Relaxed structures from a DFT study of the aqueous cleavage of the Si-Si bond of SiH2-Si on an edge of a ten-atom cage cut from silicon and capped with H, as on a (100) face (a cluster model of silicon) by HF; 3 further explicit waters

They can include metastable forms and fragments. Learned potentials proposed many of the starting structures.

The reactants' complex (1 F, 23 H, 3 O and 10 Si atoms, singlet), relaxed in B3LYP-D4 in a continuum of water:
37
pbc="F F F"
Si 2.222 -0.659 -1.452
Si 1.963 -2.086 0.393
Si 0.64 -1.008 2.005
Si -1.457 -0.483 1.09
Si -1.202 0.905 -0.784
Si 0.127 -0.17 -2.392
Si -0.924 -2.163 -3.05
Si -1.21 -3.566 -1.189
Si 0.897 -4.066 -0.283
Si -2.516 -2.471 0.426
F 1.238 4.576 -0.469
O -1.189 4.853 0.9
O 1.996 2.924 1.123
O -0.11 3.129 2.76
H 3.108 -1.288 -2.47
H 2.869 0.607 -1.003
H 3.3 -2.407 0.971
H 0.459 -1.899 3.186
H 1.323 0.231 2.468
H -2.287 0.213 2.118
H -0.574 2.192 -0.389
H -2.542 1.207 -1.362
H 0.305 0.72 -3.576
H -0.098 -2.856 -4.078
H -2.248 -1.854 -3.66
H -1.887 -4.827 -1.611
H 1.729 -4.766 -1.301
H 0.743 -4.977 0.886
H -3.86 -2.163 -0.138
H -2.708 -3.361 1.605
H 1.582 3.859 0.175
H -0.39 4.886 0.334
H -1.312 5.762 1.214
H 2.078 2.046 0.718
H 1.239 2.862 1.773
H -0.689 2.363 2.897
H -0.614 3.737 2.166

The products' complex (1 F, 23 H, 3 O and 10 Si atoms, singlet), relaxed in B3LYP-D4 in a continuum of water:
37
pbc="F F F"
Si 2.935 -2.34 -0.229
Si 1.125 -1.798 -1.619
Si 0.934 0.528 -1.915
Si 1.223 1.879 -0.008
Si 2.815 1.007 1.485
Si 2.638 -1.302 1.855
Si 0.633 -2.021 2.848
Si -1.247 -1.977 1.442
Si -0.78 -2.81 -0.699
Si -0.741 2.355 1.181
F -0.499 1.577 2.637
O -3.709 0.076 -1.154
O -1.19 3.602 -0.981
O -2.887 2.246 -2.636
H 3.013 -3.82 -0.077
H 4.215 -1.875 -0.834
H 1.348 -2.388 -2.973
H 2.004 0.913 -2.881
H -0.37 0.835 -2.563
H 1.769 3.178 -0.496
H 4.178 1.239 0.925
H 2.74 1.748 2.776
H 3.749 -1.708 2.766
H 0.842 -3.441 3.254
H 0.361 -1.241 4.087
H -2.34 -2.771 2.071
H -1.963 -2.596 -1.581
H -0.534 -4.277 -0.618
H -0.87 3.762 1.621
H -2.01 1.757 0.728
H -3.17 1.435 -2.148
H -3.218 0.134 -0.319
H -1.819 3.118 -1.576
H -1.741 -0.585 1.285
H -1.641 4.431 -0.763
H -3.453 -0.783 -1.527
H -2.341 1.917 -3.366
